Relaxed structures: amorphous Y41Zr38Hf21 oxide

A learned potential made each cell by melting and quenching, and DFT then relaxed it at 0 K.

A cell of the glass, with its volume free (Hf8O63Y14Zr13), relaxed in r2SCAN+rVV10:
98
Lattice="11.0717 0 0 0 11.0717 0 0 0 11.0717" pbc="T T T"
O 1.35 4.347 0.124
O 4.899 6.919 0.208
Y 5.738 0.957 0.318
O 10.67 6.515 0.306
O 1.101 10.351 0.315
O 3.908 11.028 0.329
O 5.787 4.291 0.521
Hf 0.909 8.301 0.453
O 8.286 7.762 0.772
O 7.736 2.057 0.897
Zr 0.302 3.058 1.414
Hf 7.62 4.117 1.46
O 2.723 8.776 1.52
Zr 2.422 0.134 1.642
O 1.954 2.03 1.553
Zr 7.431 9.36 1.654
O 9.616 4.588 1.863
O 3.598 5.209 2.004
O 9.033 10.618 2.076
Zr 9.482 6.669 2.154
O 10.937 8.221 2.163
O 6.447 0.141 2.297
Y 5.381 6.542 2.335
O 7.444 5.887 2.432
O 9.988 2.125 2.725
O 5.901 8.627 2.728
Zr 8.109 1.304 2.82
O 1.033 10.675 3.062
O 0.881 4.182 3.217
O 7.269 3.224 3.268
O 8.628 8.432 3.442
Hf 10.39 9.801 3.399
O 3.707 11.013 3.496
Zr 2.768 4.622 3.659
Y 2.463 9.063 3.846
O 3.483 2.808 3.964
O 2.438 6.794 4.062
Y 9.959 3.842 4.246
O 9.842 6.241 4.216
O 4.907 5.655 4.369
Y 5.842 10.164 4.42
O 7.668 0.592 4.654
O 0.481 8.619 4.686
Zr 3.286 1.266 5.159
Y 6.402 4.192 5.214
Hf 8.699 7.681 5.342
O 4.279 8.733 5.309
O 9.835 10.35 5.293
O 10.744 2.081 5.445
Y 0.627 6.519 5.634
O 8.378 3.218 5.715
Hf 3.714 6.848 5.676
O 2.097 10.636 5.726
O 2.508 5.03 5.823
O 6.938 8.53 5.886
O 4.863 0.375 6.065
Zr 9.106 1.077 6.125
O 7.734 6 6.138
O 4.86 2.992 6.274
O 10.582 4.643 6.338
Zr 0.437 9.681 6.594
O 2.17 7.808 6.675
O 10.179 7.9 6.672
O 2.545 2.259 6.919
O 4.784 5.888 7.136
Y 0.466 2.773 7.296
O 7.46 0.698 7.36
Hf 3.445 4.094 7.376
Zr 8.795 4.574 7.42
Y 3.565 9.876 7.37
O 10.575 0.32 7.508
Zr 6.392 7.31 7.543
Hf 5.81 1.704 7.61
O 6.849 3.668 7.656
O 9.472 2.757 8.202
O 1.597 9.988 8.317
O 1.7 4.469 8.398
O 7.886 8.39 8.398
O 5.072 8.559 8.493
O 4.982 0.234 8.699
O 10.049 5.615 8.766
O 7.24 5.945 8.842
Y 7.026 10.218 8.905
O 4.374 4.027 9.202
O 6.546 2.138 9.614
Hf 6.381 4.256 9.588
Y 10.977 10.806 9.672
Zr 0.703 5.592 9.823
Y 9.004 7.239 9.84
O 8.734 0.13 9.891
O 10.659 8.703 9.983
Zr 8.788 2.118 10.078
O 2.122 7.001 10.355
O 8.241 4.148 10.502
O 10.644 2.022 10.796
Y 4.243 8.848 10.794
Y 3.57 5.186 11.007
O 6.35 9.866 11.003

A cell of the glass, with its volume free (Hf7O63Y14Zr14), relaxed in r2SCAN+rVV10:
98
Lattice="10.7274 0 0 0 10.7274 0 0 0 10.7274" pbc="T T T"
O 0.102 2.694 0.171
Y 8.632 6.968 0.419
O 3.951 1.642 0.471
O 7.046 5.23 0.518
O 6.902 1.796 0.599
O 9.909 5.075 0.632
Y 3.809 4.786 0.975
Zr 3.297 10.466 0.989
O 1.557 0.774 1.3
Y 8.853 3.038 1.334
O 2.048 8.866 1.376
O 2.263 6.31 1.47
O 10.098 7.561 1.94
Y 0.062 9.709 1.95
Zr 0.558 5.219 2.06
O 7.388 10.181 2.181
O 9.867 1.012 2.294
O 2.159 3.827 2.332
O 7.425 7.485 2.327
O 4.911 7.032 2.38
O 4.503 10.057 2.425
Hf 6.424 5.629 2.549
O 5.04 3.982 2.579
Y 5.698 1.718 2.679
Zr 0.99 2.044 2.88
O 10.378 3.577 2.927
O 8.436 5.328 2.974
Hf 6.08 8.837 3.161
O 3.182 1.726 3.323
O 7.695 2.499 3.329
Y 2.855 7.597 3.337
O 0.659 6.391 3.677
Zr 9.028 7.362 3.677
O 1.884 9.586 3.889
Y 8.37 0.452 3.968
O 9.859 9.343 4.056
Zr 3.527 3.575 4.342
O 6.049 10.691 4.267
O 3.142 5.706 4.533
O 0.584 1.036 4.642
O 6.312 5.519 4.572
Y 3.641 0.005 4.719
O 4.609 8.417 4.729
O 7.484 8.458 4.688
O 5.303 2.494 4.764
Y 8.209 4.195 4.88
O 1.399 3.713 5.024
O 9.387 6.166 5.303
Zr 1.115 5.659 5.47
Zr 0.589 9.734 5.484
O 1.209 7.779 5.742
O 2.989 2.037 5.899
Y 4.859 6.418 5.979
O 7.787 0.659 6.243
O 9.684 2.938 6.269
Y 6.428 9.624 6.323
Hf 0.96 2.167 6.387
O 4.31 4.19 6.45
O 2.252 10.263 6.605
O 4.768 0.251 6.675
Hf 4.944 2.262 6.701
O 7.675 4.95 7.01
O 10.551 0.528 7.09
O 2.624 6.15 7.126
Zr 8.65 6.694 7.189
O 10.716 5.712 7.326
Zr 8.617 1.838 7.624
O 7.119 7.955 7.574
O 4.517 8.593 7.61
O 10.171 8.566 7.551
Hf 1.137 7.351 7.793
O 6.522 2.573 8.043
O 5.546 5.956 8.209
Zr 3.477 10.309 8.214
O 1.14 2.934 8.252
O 3.838 1.862 8.526
Y 3.605 4.726 8.492
O 1.837 8.8 8.926
Zr 10.642 10.119 8.895
O 8.953 0.538 9.124
Zr 7.052 4.615 9.078
O 8.659 6.077 9.119
O 8.656 3.346 9.236
Zr 5.501 7.806 9.177
O 1.722 0.375 9.336
Y 10.578 4.527 9.315
O 5.867 10.703 9.311
O 0.951 6.538 9.68
Hf 5.485 1.867 9.85
O 5.203 3.918 9.915
O 3.992 6.519 10.092
Zr 1.842 2.194 10.223
O 2.367 4.15 10.203
O 3.911 9.195 10.214
O 6.973 8.288 10.411
Hf 2.4 7.596 10.587
O 9.848 9.365 10.629
Y 7.667 10.346 10.721

A cell of the glass, with its volume free (Hf7O66Y16Zr14), relaxed in r2SCAN+rVV10:
103
Lattice="11.191 0 0 0 11.191 0 0 0 11.191" pbc="T T T"
Zr 5.702 1.066 0.029
O 4.795 7.794 0.242
Y 11.137 5.53 0.26
Hf 3.247 6.391 0.578
O 0.441 1.827 0.783
Y 2.537 2.986 0.863
O 7.927 4.109 0.937
O 5.334 10.447 1.143
Zr 5.79 3.99 1.192
O 8.401 0.839 1.315
Hf 9.431 2.56 1.441
O 4.054 4.872 1.521
O 7.879 9.208 1.56
O 10.309 7.01 1.655
Hf 6.035 8.553 1.664
O 10.749 10.297 1.665
O 5.877 2.008 1.903
O 10.417 4.345 1.886
Y 0.734 8.392 1.948
O 2.842 1.34 2.349
O 2.427 6.988 2.319
Zr 0.856 0.569 2.395
Y 8.636 5.765 2.378
O 6.745 6.89 2.627
O 1.676 3.565 2.945
O 2.112 10.03 2.937
Y 8.915 10.636 3.049
O 10.458 1.623 3.084
Y 4.218 10.924 3.098
O 8.465 3.131 3.249
O 5.89 4.201 3.366
O 5.289 8.968 3.417
Zr 6.774 2.306 3.817
Y 10.832 3.873 3.945
O 0.513 8.337 4.182
Zr 2.678 2.572 4.293
O 7.326 0.342 4.361
O 9.331 5.562 4.372
O 8.431 8.688 4.398
O 1.307 0.736 4.489
O 4.604 1.587 4.455
Y 2.474 6.483 4.482
Zr 6.584 7.72 4.581
O 3.379 4.4 4.931
O 10.014 10.811 4.965
Hf 1.67 9.862 5.063
O 4.623 6.858 5.159
Zr 5.288 4.82 5.334
O 0.671 5.503 5.282
Y 10.212 7.259 5.344
O 3.65 10.464 5.314
O 1.181 2.89 5.634
O 6.987 6.014 5.608
O 6.511 3.116 5.712
O 9.901 3.031 5.818
Zr 10.935 1.209 6.002
O 2.306 8.148 6.022
O 6.364 9.217 5.954
Zr 8.174 10.237 6.009
Zr 5.007 0.816 6.401
Y 8.28 4.395 6.411
Y 4.308 8.716 6.704
O 1.003 10.786 6.833
Zr 0.376 4.283 6.974
O 9.181 8.571 6.977
O 6.896 0.529 7.099
O 10.023 5.661 7.177
O 9.401 0.27 7.276
O 3.801 2.026 7.409
O 4.969 4.834 7.498
O 4.53 10.632 7.783
O 0.158 2.359 7.939
O 1.741 5.15 8.123
O 8.369 3.142 8.251
O 7.67 5.746 8.388
O 0.118 7.701 8.385
O 5.679 8.01 8.418
Y 10.698 9.947 8.378
Y 2.668 0.389 8.632
Hf 9.294 7.103 8.571
Zr 7.944 1.207 8.701
O 2.998 8.828 8.774
Y 3.404 3.824 8.936
Zr 5.686 6.114 8.855
Zr 1.951 7.19 8.975
O 3.721 6.086 9.635
O 9.242 8.762 9.685
O 0.829 11.075 9.678
O 9.574 0.576 9.753
O 2.082 2.325 9.821
Y 4.959 9.528 9.842
Hf 0.092 1.781 9.909
Hf 8.12 4.233 9.98
O 6.886 10.908 10.007
O 9.469 5.837 10.148
O 7.05 2.344 10.24
O 4.091 0.307 10.281
O 6.254 5.096 10.542
O 9.901 3.222 10.625
O 4.558 2.907 11.021
O 1.505 7.402 10.959
O 1.968 4.834 11.094
Y 8.829 10.257 11.162

A cell of the glass, with its volume free (Hf8O63Y14Zr13), relaxed in r2SCAN+rVV10:
98
Lattice="10.9167 0 0 0 10.9167 0 0 0 10.9167" pbc="T T T"
Y 5.487 2.093 0.149
O 10.126 5.497 0.055
Zr 3.432 9.89 0.18
Y 6.79 9.826 0.432
Hf 1.453 1.412 0.606
O 10.576 0.578 0.716
O 3.376 0.859 1.001
O 7.558 7.543 1.016
Y 8.691 3.781 1.136
O 1.932 6.042 1.136
O 4.719 6.045 1.232
O 3.972 3.341 1.503
O 4.795 9.118 1.549
O 1.987 9.249 1.506
O 6.631 3.663 1.697
O 10.103 7.756 1.653
O 0.053 3.777 2.021
Zr 0.184 5.853 2.014
O 5.503 0.919 2.393
Y 3.112 7.436 2.447
Zr 5.195 4.656 2.64
O 7.598 10.263 2.556
O 1.62 1.565 2.668
Y 0.126 9.608 2.75
O 9.029 5.461 2.764
Zr 8.194 7.31 2.895
Zr 3.721 1.719 2.963
O 8.846 2.641 3.038
Zr 5.444 9.971 3.428
Hf 0.005 2.481 3.535
O 1.023 6.836 3.573
O 10.221 0.559 3.681
Zr 8.116 0.855 3.819
O 6.63 5.633 3.872
O 3.827 5.854 3.868
O 6.725 8.281 3.979
O 4.34 3.313 4.087
O 9.557 8.314 4.168
O 4.025 8.608 4.221
O 3.726 0.196 4.306
O 1.244 9.294 4.639
O 1.36 3.561 4.734
Y 8.11 4.192 4.693
O 6.457 10.707 4.996
O 7.158 2.265 5.117
Y 5.31 7.047 5.215
Hf 3.127 4.482 5.259
O 9.976 2.862 5.44
Zr 0.344 7.578 5.425
O 9.747 5.629 5.628
O 8.758 0.211 5.751
Y 8.022 9.055 5.764
Zr 3.012 9.833 5.786
O 1.554 5.79 6.188
Hf 0.191 4.266 6.382
O 4.254 5.651 6.527
O 7.065 7.253 6.556
Zr 6.912 0.981 6.729
Y 10.508 1.018 6.782
O 3.498 3.202 6.758
O 9.75 7.987 6.838
O 4.303 8.451 6.838
O 1.634 0.097 6.946
O 7.429 4.594 7.032
O 1.623 8.368 6.969
O 4.258 0.166 7.232
Hf 8.613 6.365 7.345
O 6.922 10.042 7.59
O 0.705 2.85 7.798
Y 5.124 4.174 7.941
O 8.662 1.498 8.042
Y 2.93 6.801 7.951
O 6.316 2.348 8.06
O 9.812 4.689 8.076
Y 2.853 1.706 8.16
Hf 5.143 9.562 8.359
Zr 8.078 3.371 8.607
Zr 1.161 9.554 8.63
O 10.472 10.745 8.619
O 1.713 5.38 9.122
O 4.48 5.819 9.286
O 8.251 6.725 9.282
O 3.119 8.848 9.293
O 4.099 2.978 9.556
Hf 0.183 4.265 9.626
O 0.241 8.106 9.615
O 5.912 8.407 9.803
O 1.97 0.212 9.896
O 6.923 4.17 10.013
Hf 9.276 0.633 10.065
O 9.559 2.846 10.141
O 5.052 10.847 10.084
Y 6.244 6.416 10.467
O 8.788 9.604 10.462
O 1.518 3.106 10.588
Zr 9.494 7.698 10.573
Y 3.207 4.734 10.788
O 7.492 1.086 10.853

A cell of the glass, with its volume free (Hf7O63Y14Zr14), relaxed in r2SCAN+rVV10:
98
Lattice="10.8032 0 0 0 10.8032 0 0 0 10.8032" pbc="T T T"
Zr 3.863 7.867 0
O 7.139 0.814 0.087
O 8.787 4.088 0.316
Zr 8.962 1.917 0.557
O 2.371 6.548 0.646
Zr 5.56 2.156 0.713
O 5.236 9.296 0.709
O 0.418 8.625 0.895
Y 6.812 5.115 1.111
Hf 10.573 4.414 1.237
O 1.249 0.57 1.406
O 3.446 1.761 1.384
O 4.983 6.472 1.367
Zr 3.409 4.876 1.459
Y 7.121 9.873 1.646
Zr 3.755 10.429 1.616
O 7.327 2.727 1.79
O 5.06 3.851 1.801
O 9.028 0.281 1.943
O 1.674 3.713 1.86
O 8.798 8.221 1.985
Hf 10.729 10.146 2.237
Zr 1.506 7.37 2.343
O 3.251 8.533 2.303
O 5.474 0.751 2.385
O 9.905 2.901 2.472
O 10.714 6.061 2.531
O 8.164 5.225 2.822
Zr 1.777 1.897 2.92
O 2.828 5.976 3.165
O 3.095 0.229 3.495
Hf 9.022 6.918 3.497
Y 4.892 7.348 3.481
O 6.04 9.139 3.504
Zr 8.091 3.162 3.61
O 0.745 8.784 3.571
O 0.442 0.6 3.894
O 3.078 2.844 4.349
Hf 4.698 1.403 4.353
O 6.225 2.741 4.521
O 7.35 7.127 4.592
O 8.554 1.598 4.827
O 5.254 5.489 4.81
O 9.061 9.343 5.123
Y 3.139 5.237 5.17
O 10.065 6.822 5.202
O 8.459 4.429 5.342
Y 2.245 9.628 5.256
O 3.354 7.604 5.353
Zr 9.948 0.362 5.548
Y 6.899 9.221 5.524
O 1.201 4.219 5.617
O 5.737 0.326 5.658
O 3.07 0.743 5.916
Hf 6.876 5.681 5.958
Zr 10.303 5.058 6.281
O 0.44 1.709 6.38
Hf 2.224 2.535 6.455
Y 7.041 2.017 6.587
O 0.451 9.57 6.658
O 5.893 7.485 6.777
Hf 9.851 8.091 6.889
O 4.333 2.622 6.957
O 8.948 0.822 7.296
O 3.429 5.51 7.395
O 8.392 6.377 7.365
O 0.43 6.501 7.353
O 3.247 9.398 7.421
O 6.666 4.247 7.522
Zr 3.895 7.491 7.453
O 8.114 9.127 7.559
Y 4.209 0.536 7.908
O 9.895 4.14 8.031
O 6.368 0.536 8.163
O 1.817 3.378 8.269
Y 10.545 2.028 8.48
Y 4.625 3.952 8.65
O 1.876 0.819 8.684
Y 7.073 7.635 8.756
O 10.24 8.337 8.985
Y 1.394 9.513 8.991
Zr 8.157 4.397 9.119
Y 1.492 5.552 9.08
O 2.509 7.542 9.076
Zr 8.065 10.762 9.059
O 8.366 2.385 9.239
O 5.025 7.24 9.271
O 4.433 1.911 9.747
O 9.851 0.438 10.004
O 6.265 3.908 10.177
O 7.94 6.286 10.234
O 3.145 4.354 10.321
O 7.924 9.028 10.304
Y 2.243 2.169 10.379
O 0.116 2.87 10.631
O 10.659 5.913 10.575
O 2.951 9.756 10.6
Zr 9.594 7.683 10.759

A cell of the glass, with its volume free (Hf8O66Y16Zr13), relaxed in r2SCAN+rVV10:
103
Lattice="11.0394 0 0 0 11.0394 0 0 0 11.0394" pbc="T T T"
Hf 3.716 7.961 0.015
O 0.414 0.001 0.058
O 7.432 0.312 0.106
Y 1.953 4.548 0.118
O 3.29 2.314 0.383
O 5.974 8.795 0.383
Zr 5.438 2.063 0.542
Zr 2.442 0.292 0.557
Y 7.916 7.553 0.703
Y 0.358 8.537 0.654
O 4.616 0.071 0.752
Hf 9.437 0.112 0.841
O 2.409 9.332 1.05
O 6.41 6.11 1.322
O 5.175 3.933 1.441
O 0.037 4.433 1.407
O 9.667 1.946 1.741
O 9.903 7.189 1.757
O 4.053 7.375 1.811
O 2.798 4.871 2.231
O 2.032 1.05 2.369
O 6.079 1.566 2.387
O 10.618 9.858 2.407
Y 6.098 10.188 2.364
Zr 4.806 5.742 2.529
O 7.53 8.521 2.627
Zr 9.822 5.422 2.691
O 8.266 10.989 2.676
Y 3.448 2.749 2.799
O 8.392 4.017 2.942
Zr 7.968 2.012 3.183
Y 0.242 1.909 3.317
Zr 9.071 9.118 3.648
Y 1.495 9.334 3.953
O 5.578 6.897 4.14
O 4.417 4.398 4.215
O 0.078 5.535 4.167
O 2.712 7.411 4.348
O 1.771 3.049 4.399
O 8.774 6.693 4.361
O 5.407 9.697 4.362
O 4.185 1.681 4.576
O 9.505 1.836 4.643
Y 2.182 5.271 4.582
O 0.74 0.256 4.657
O 10.76 8.506 4.933
O 6.892 1.825 4.958
Hf 4.344 8.23 5.276
O 8.38 10.022 5.335
Zr 5.303 3.077 5.438
Zr 7.018 6.225 5.36
O 2.904 9.773 5.581
O 6.949 4.323 5.713
Y 2.437 1.153 5.785
Hf 10.348 6.64 5.803
Y 10.201 0.047 6.147
Y 6.353 10.81 6.208
Y 8.582 2.919 6.391
O 1.071 5.837 6.59
O 9.539 4.947 6.738
O 4.964 6.494 6.71
O 7.765 7.086 6.944
O 5.055 9.125 6.964
O 4.391 3.55 7.143
O 4.204 0.577 7.233
O 10.45 1.991 7.308
O 1.234 10.777 7.35
O 7.465 1.326 7.413
O 1.929 2.292 7.597
O 10.217 7.409 7.7
Y 0.53 3.91 7.803
O 2.574 7.958 7.837
Hf 3.081 9.923 7.781
Hf 4.402 5.225 8.3
Y 6.129 7.736 8.331
O 9.863 10.683 8.276
Hf 8.706 5.65 8.595
Zr 1.14 6.908 8.648
O 7.16 9.785 8.638
O 8.589 3.491 8.737
O 6.59 5.374 8.697
Y 3.699 2.12 8.809
O 2.425 5.075 8.831
Zr 9.397 8.92 8.948
Zr 0.447 0.932 8.958
Hf 7.757 1.696 9.328
O 10.692 5.356 9.336
O 2.48 0.331 9.486
O 8.069 7.444 9.489
O 4.206 9.331 9.508
O 5.666 1.293 9.586
O 0.299 8.555 9.565
O 4.741 3.863 9.831
O 0.728 2.884 9.933
O 4.743 6.597 9.894
Zr 5.899 10.316 10.131
O 9.559 1.359 10.156
Zr 6.362 4.868 10.771
O 8.405 5.329 10.781
O 1.959 6.883 10.777
O 7.221 2.975 10.941
Y 9.765 3.506 10.902
O 9.278 9.278 10.999
